Relaxed structures: Pm-3m PrCd(100) on Fm-3m TiC(100)

5 cells of PrCd(100) on 8 of TiC(100), with [02-1] along [001]; the film is strained by +0.5% and +0.5% in the plane and −1.0% along its normal. The learned potential PET-MAD placed the film on the substrate, for up to three pairs of terminations. DFT then relaxed up to 6 Å on each side of the interface, with the rest of the substrate held and the rest of the film rigid, and the same atoms of each slab alone.

The interface (48 C, 15 Cd, 15 Pr and 48 Ti atoms), relaxed in r2SCAN+rVV10:
126
Lattice="6.1178 6.1178 0 -6.1178 6.1178 0 0 0 38.4" pbc="T T F"
C -0.001 0 7.647
C -3.06 3.059 7.647
C -0.001 3.059 7.647
C 3.058 3.059 7.647
C -3.06 6.118 7.647
C -0.001 6.118 7.647
C 3.058 6.118 7.647
C -0.001 9.177 7.647
Ti -1.531 1.53 7.747
Ti 1.528 1.53 7.747
Ti -4.59 4.589 7.747
Ti -1.531 4.589 7.747
Ti 1.528 4.589 7.747
Ti 4.587 4.589 7.747
Ti -1.531 7.648 7.747
Ti 1.528 7.648 7.747
Ti -0.001 0.002 9.837
C 1.528 1.529 9.82
Ti -3.06 3.061 9.837
Ti -0.001 3.061 9.837
Ti 3.058 3.061 9.837
C -1.531 4.588 9.82
C 1.528 4.588 9.82
C 4.587 4.588 9.82
Ti -3.06 6.12 9.837
Ti -0.001 6.12 9.837
Ti 3.058 6.12 9.837
C -1.531 7.647 9.82
C 1.528 7.647 9.82
C 4.587 7.647 9.82
Ti -0.001 9.178 9.837
C 1.528 10.706 9.82
C 0 -0.001 11.973
Ti -1.53 1.532 11.981
Ti 1.528 1.532 11.981
C -3.059 3.058 11.973
C 0 3.058 11.973
C 3.059 3.058 11.973
Ti -4.589 4.591 11.981
Ti -1.53 4.591 11.981
Ti 1.528 4.591 11.981
Ti 4.587 4.591 11.981
C -3.059 6.117 11.973
C 0 6.117 11.973
C 3.058 6.117 11.973
Ti -1.53 7.65 11.981
Ti 1.528 7.649 11.981
C 0 9.176 11.973
Ti -0.001 3.059 14.103
C -1.537 4.591 14.145
C 1.53 4.596 14.145
Ti -3.06 6.119 14.118
Ti -0.002 6.128 14.123
Ti 3.058 6.119 14.118
C -4.583 7.647 14.145
C 4.587 7.642 14.145
Ti -3.05 9.179 14.123
Ti -0.001 9.178 14.134
Ti 3.049 9.176 14.123
Ti 0.001 12.227 14.123
C 1.524 7.649 14.156
C -1.53 7.653 14.156
C -1.526 10.707 14.156
C 1.528 10.703 14.156
C 0 3.06 16.238
Ti -1.541 4.59 16.232
Ti 1.531 4.6 16.232
Ti -4.579 7.646 16.233
Ti 4.586 7.638 16.233
C 3.057 3.075 16.324
C -6.103 6.12 16.325
C -3.06 6.119 16.316
C -0.017 6.117 16.324
C 3.058 6.119 16.316
Ti -1.528 7.658 16.276
Ti 1.519 7.651 16.276
C 3.059 9.161 16.324
Ti -1.52 10.704 16.277
Ti 1.526 10.697 16.277
C -0.001 9.177 16.365
Ti 0 3.061 18.198
Ti -3.06 6.118 18.336
Ti 3.058 6.119 18.336
Ti 3.022 3.102 18.366
Ti -0.043 6.082 18.364
Ti -6.077 6.155 18.367
Ti 3.094 9.136 18.366
Ti -0.001 9.177 18.451
C -1.485 1.516 18.579
C 1.544 1.575 18.579
C -1.546 4.544 18.576
C -4.571 4.595 18.601
C 1.485 4.606 18.576
C 4.581 4.607 18.602
C -1.548 7.641 18.603
C 1.535 7.63 18.603
Pr -0.016 3.04 20.877
Pr -3.88 4.457 21.046
Pr 4.707 5.296 21.048
Pr 1.395 6.922 21.045
Pr -2.252 7.77 21.046
Cd 2.309 4.144 22.942
Cd -1.104 5.371 22.944
Cd -5.031 6.846 22.946
Cd 3.782 8.074 22.947
Cd -0.006 9.168 22.975
Pr -3.695 4.321 24.773
Pr 4.838 5.481 24.771
Pr 1.26 6.735 24.772
Pr -2.44 7.899 24.771
Pr -0.01 3.05 24.905
Cd 2.438 4.275 26.664
Cd -1.233 5.498 26.664
Cd -4.903 6.722 26.664
Cd 3.662 7.945 26.664
Cd -0.009 9.169 26.664
Pr -0.012 3.041 28.649
Pr -3.683 4.265 28.649
Pr 4.882 5.488 28.649
Pr 1.211 6.712 28.649
Pr -2.46 7.936 28.649
Cd 2.437 4.264 30.507
Cd -1.233 5.488 30.507
Cd -4.904 6.712 30.507
Cd 3.661 7.935 30.507
Cd -0.01 9.159 30.507

The strained slab of Pm-3m PrCd(100) alone (15 Cd and 15 Pr atoms), relaxed in r2SCAN+rVV10:
30
Lattice="6.1178 6.1178 0 -6.1178 6.1178 0 0 0 23.04" pbc="T T F"
Pr -0.011 3.05 7.019
Pr -3.682 4.272 7.008
Pr 4.884 5.499 7.009
Pr 1.211 6.721 7.009
Pr -2.459 7.947 7.008
Cd 2.437 4.274 8.74
Cd -1.234 5.5 8.739
Cd -4.906 6.72 8.739
Cd 3.658 7.945 8.742
Cd -0.011 9.169 8.743
Pr -0.011 3.051 10.652
Pr -3.68 4.275 10.652
Pr 4.883 5.5 10.652
Pr 1.212 6.721 10.652
Pr -2.46 7.945 10.652
Cd 2.437 4.276 12.531
Cd -1.234 5.5 12.531
Cd -4.904 6.723 12.531
Cd 3.66 7.947 12.531
Cd -0.01 9.17 12.531
Pr -0.013 3.043 14.517
Pr -3.684 4.266 14.517
Pr 4.881 5.49 14.517
Pr 1.21 6.713 14.517
Pr -2.461 7.937 14.517
Cd 2.436 4.266 16.375
Cd -1.234 5.489 16.375
Cd -4.905 6.713 16.375
Cd 3.66 7.936 16.375
Cd -0.011 9.16 16.375

The interface (48 C, 15 Cd, 15 Pr and 48 Ti atoms), relaxed in r2SCAN+rVV10:
126
Lattice="6.1178 6.1178 0 -6.1178 6.1178 0 0 0 35.84" pbc="T T F"
C -0.001 0 6.807
C -3.06 3.059 6.807
C -0.001 3.059 6.807
C 3.058 3.059 6.807
C -3.06 6.118 6.807
C -0.001 6.118 6.807
C 3.058 6.118 6.807
C -0.001 9.177 6.807
Ti -1.531 1.53 6.908
Ti 1.528 1.53 6.908
Ti -4.59 4.589 6.908
Ti -1.531 4.589 6.908
Ti 1.528 4.589 6.908
Ti 4.587 4.589 6.908
Ti -1.531 7.648 6.908
Ti 1.528 7.648 6.908
Ti -0.001 0.002 8.997
C 1.528 1.529 8.981
Ti -3.06 3.061 8.997
Ti -0.001 3.061 8.997
Ti 3.058 3.061 8.997
C -1.531 4.588 8.981
C 1.528 4.588 8.981
C 4.587 4.588 8.981
Ti -3.06 6.12 8.997
Ti -0.001 6.12 8.997
Ti 3.058 6.12 8.997
C -1.531 7.647 8.981
C 1.528 7.647 8.981
C 4.587 7.647 8.981
Ti -0.001 9.178 8.997
C 1.528 10.706 8.981
C 0 -0.001 11.134
Ti -1.53 1.532 11.142
Ti 1.528 1.532 11.142
C -3.059 3.058 11.134
C 0 3.058 11.134
C 3.059 3.058 11.134
Ti -4.589 4.591 11.142
Ti -1.53 4.591 11.142
Ti 1.528 4.591 11.142
Ti 4.587 4.591 11.142
C -3.059 6.117 11.134
C 0 6.117 11.134
C 3.058 6.117 11.134
Ti -1.53 7.65 11.142
Ti 1.528 7.649 11.142
C 0 9.176 11.134
Ti -0.003 3.059 13.29
C -4.591 4.59 13.315
C -1.534 4.592 13.294
C 1.527 4.587 13.304
Ti -3.062 6.12 13.286
Ti -0.003 6.12 13.286
Ti 3.058 6.118 13.291
Ti 6.117 6.117 13.287
C -4.588 7.643 13.312
C 4.588 7.645 13.297
C -1.533 7.651 13.316
C 1.524 7.651 13.3
Ti -3.058 9.175 13.287
Ti -0.003 9.179 13.289
Ti 3.054 9.179 13.289
C -1.53 10.703 13.307
Ti -1.541 4.596 15.42
Ti 1.529 4.586 15.422
Ti -4.583 7.642 15.425
Ti -1.538 7.649 15.426
Ti 4.588 7.644 15.422
Ti 1.521 7.654 15.425
Ti -1.531 10.697 15.435
Ti 1.521 10.713 15.431
C 0.005 3.053 15.46
C -6.112 6.12 15.481
C -3.069 6.129 15.496
C -0.005 6.125 15.462
C 3.053 6.113 15.459
C -3.059 9.167 15.487
C -0.006 9.177 15.495
C 3.044 9.183 15.457
Ti -0.006 0.007 17.541
Ti -0.004 3.054 17.509
C -1.533 4.579 17.519
Ti -0.005 6.118 17.507
Ti 3.05 6.118 17.509
Ti 3.049 9.178 17.504
C 1.511 4.583 17.625
C 4.575 4.587 17.615
Ti -3.06 6.122 17.58
C 4.583 7.642 17.564
C 1.533 7.654 17.608
Ti -3.067 9.167 17.55
Ti -0.004 9.177 17.576
C 1.529 1.538 17.801
C -1.519 7.632 17.803
C 1.518 10.715 17.765
Cd -1.562 4.416 19.697
Cd 4.74 7.403 19.832
Cd 4.205 4.385 19.875
Cd 1.834 7.84 19.89
Cd 1.209 5.048 19.956
Pr 1.28 10.931 20.407
Pr -1.231 7.419 20.543
Pr 1.615 2.058 20.555
Pr 3.136 6.054 22.199
Pr -2.206 3.251 22.255
Cd 0.965 8.402 22.901
Cd -0.137 0.966 23.23
Cd -3.204 6.166 23.188
Cd 0.575 4.551 23.319
Cd -1.864 9.332 23.265
Pr 1.857 2.186 25.316
Pr -1.814 3.41 25.316
Pr 3.08 5.857 25.316
Pr -0.591 7.081 25.316
Pr 0.633 10.751 25.316
Cd -0.59 0.96 27.358
Cd 0.634 4.63 27.358
Cd -3.037 5.854 27.358
Cd 1.858 8.301 27.358
Cd -1.813 9.525 27.358
Pr 1.857 2.178 29.133
Pr -1.814 3.401 29.133
Pr 3.08 5.848 29.133
Pr -0.591 7.072 29.133
Pr 0.633 10.742 29.133

The strained slab of Pm-3m PrCd(100) alone (15 Cd and 15 Pr atoms), relaxed in r2SCAN+rVV10:
30
Lattice="6.1178 6.1178 0 -6.1178 6.1178 0 0 0 23.04" pbc="T T F"
Cd -0.698 0.922 6.826
Cd 0.526 4.592 6.826
Cd -3.145 5.816 6.826
Cd 1.749 8.263 6.826
Cd -1.922 9.486 6.826
Pr 1.749 2.145 8.662
Pr -1.922 3.369 8.662
Pr 2.973 5.816 8.662
Pr -0.698 7.039 8.662
Pr 0.525 10.71 8.662
Cd -0.698 0.922 10.65
Cd 0.526 4.593 10.65
Cd -3.145 5.817 10.65
Cd 1.749 8.264 10.65
Cd -1.922 9.487 10.65
Pr 1.749 2.146 12.514
Pr -1.922 3.37 12.514
Pr 2.972 5.817 12.514
Pr -0.698 7.041 12.514
Pr 0.525 10.711 12.514
Cd -0.697 0.92 14.556
Cd 0.526 4.59 14.556
Cd -3.144 5.814 14.556
Cd 1.75 8.261 14.556
Cd -1.921 9.485 14.556
Pr 1.749 2.138 16.331
Pr -1.922 3.361 16.331
Pr 2.972 5.808 16.331
Pr -0.699 7.032 16.331
Pr 0.525 10.702 16.331
